Relaxed surfaces of VPt3Ni2Pd4 (P2/m)

Miller indices refer to the conventional cell with roughly a = 4.7 Å, b = 2.7 Å, c = 11.2 Å, beta = 97.0°. A slab's termination, or an adsorbate's site, needn't be the most stable one. Unless it was free, the lattice is the bulk crystal's, which may come from another functional.

A (001) slab (2 Ni, 4 Pd, 3 Pt and 1 V atoms, net moment 1.8 μB), relaxed in RPBE:
10
Lattice="2.7636 0 0 0 4.7519 0 0 0 23.4552" pbc="T T F"
Pd 0 1.553 7.288
Pd 1.382 3.904 7.361
Pt 1.382 0.707 9.611
Ni 0 3.133 9.581
V 0 0 11.728
Pt 1.382 2.376 11.728
Pt 1.382 4.045 13.845
Ni 0 1.619 13.875
Pd 1.382 0.848 16.094
Pd 0 3.199 16.167

A (001) slab with H added as an adsorbate (1 H, 4 Ni, 8 Pd, 6 Pt and 2 V atoms, net moment 3.8 μB), relaxed in RPBE with the first 12 atoms held:
21
Lattice="2.7636 4.7519 0 -2.7636 4.7519 0 0 0 23.4552" pbc="T T F"
Pd 0 1.553 6.038
Pd 0 6.305 6.038
Pd -1.382 3.904 6.111
Pd 1.382 3.904 6.111
Ni 0 3.133 8.331
Ni 0 7.885 8.331
Pt -1.382 5.459 8.361
Pt 1.382 5.459 8.361
V 0 0 10.478
Pt -1.382 2.376 10.478
Pt 1.382 2.376 10.478
V 0 4.752 10.478
Ni -0.003 1.619 12.627
Pt 1.382 4.042 12.603
Pt -1.382 4.051 12.596
Ni 0.003 6.371 12.627
Pd -1.382 5.618 14.851
Pd 1.382 5.609 14.871
Pd 0.019 3.232 14.955
Pd -0.019 7.984 14.955
H -1.382 2.471 15.792

A (001) slab with H added as an adsorbate (1 H, 4 Ni, 8 Pd, 6 Pt and 2 V atoms, net moment 3.7 μB), relaxed in RPBE with the first 12 atoms held:
21
Lattice="2.7636 4.7519 0 -2.7636 4.7519 0 0 0 23.4552" pbc="T T F"
Pd 0 1.553 6.038
Pd 0 6.305 6.038
Pd -1.382 3.904 6.111
Pd 1.382 3.904 6.111
Ni 0 3.133 8.331
Ni 0 7.885 8.331
Pt -1.382 5.459 8.361
Pt 1.382 5.459 8.361
V 0 0 10.478
Pt -1.382 2.376 10.478
Pt 1.382 2.376 10.478
V 0 4.752 10.478
Ni 0 1.621 12.633
Pt -1.384 4.047 12.598
Pt 1.384 4.047 12.598
Ni 0 6.374 12.626
Pd -1.367 5.617 14.887
Pd 1.367 5.617 14.887
Pd 0 7.976 14.915
Pd 0 3.251 14.964
H 0 1.663 15.764

A (001) slab with OH added as an adsorbate (1 H, 4 Ni, 1 O, 8 Pd, 6 Pt and 2 V atoms, net moment 4.2 μB), relaxed in RPBE with the first 12 atoms held:
22
Lattice="2.7636 4.7519 0 -2.7636 4.7519 0 0 0 23.4552" pbc="T T F"
Pd 0 1.553 6.038
Pd 0 6.305 6.038
Pd -1.382 3.904 6.111
Pd 1.382 3.904 6.111
Ni 0 3.133 8.331
Ni 0 7.885 8.331
Pt -1.382 5.459 8.361
Pt 1.382 5.459 8.361
V 0 0 10.478
Pt -1.382 2.376 10.478
Pt 1.382 2.376 10.478
V 0 4.752 10.478
Ni -0.018 1.606 12.614
Pt -1.404 4.045 12.587
Pt 1.344 4.063 12.647
Ni 0 6.358 12.609
Pd -1.322 5.572 14.805
Pd 1.442 5.57 14.886
Pd 0.031 7.931 14.872
Pd 0.054 3.187 14.987
O -0.654 1.942 16.63
H 1.37 7.143 17.08

A (001) slab with OH added as an adsorbate (1 H, 4 Ni, 1 O, 8 Pd, 6 Pt and 2 V atoms, net moment 4.2 μB), relaxed in RPBE with the first 12 atoms held:
22
Lattice="2.7636 4.7519 0 -2.7636 4.7519 0 0 0 23.4552" pbc="T T F"
Pd 0 1.553 6.038
Pd 0 6.305 6.038
Pd -1.382 3.904 6.111
Pd 1.382 3.904 6.111
Ni 0 3.133 8.331
Ni 0 7.885 8.331
Pt -1.382 5.459 8.361
Pt 1.382 5.459 8.361
V 0 0 10.478
Pt -1.382 2.376 10.478
Pt 1.382 2.376 10.478
V 0 4.752 10.478
Ni 0.002 1.609 12.605
Pt 1.357 4.045 12.587
Ni -0.02 6.359 12.62
Pt -1.417 4.059 12.655
Pd 1.446 5.587 14.798
Pd 0.034 3.194 14.889
Pd -1.318 5.581 14.884
Pd 0.057 7.949 14.989
O -0.839 6.816 16.625
H -0.117 6.371 17.107

A (001) slab with OH added as an adsorbate (1 H, 4 Ni, 1 O, 8 Pd, 6 Pt and 2 V atoms, net moment 4.2 μB), relaxed in RPBE with the first 12 atoms held:
22
Lattice="2.7636 4.7519 0 -2.7636 4.7519 0 0 0 23.4552" pbc="T T F"
Pd 0 1.553 6.038
Pd 0 6.305 6.038
Pd -1.382 3.904 6.111
Pd 1.382 3.904 6.111
Ni 0 3.133 8.331
Ni 0 7.885 8.331
Pt -1.382 5.459 8.361
Pt 1.382 5.459 8.361
V 0 0 10.478
Pt -1.382 2.376 10.478
Pt 1.382 2.376 10.478
V 0 4.752 10.478
Ni 0 1.588 12.598
Pt -1.374 4.047 12.613
Pt 1.374 4.047 12.613
Ni 0 6.347 12.617
Pd -1.384 5.554 14.848
Pd 1.384 5.554 14.848
Pd 0 3.168 14.935
Pd 0 7.914 14.892
O 0 1.763 16.559
H 0 2.285 17.381
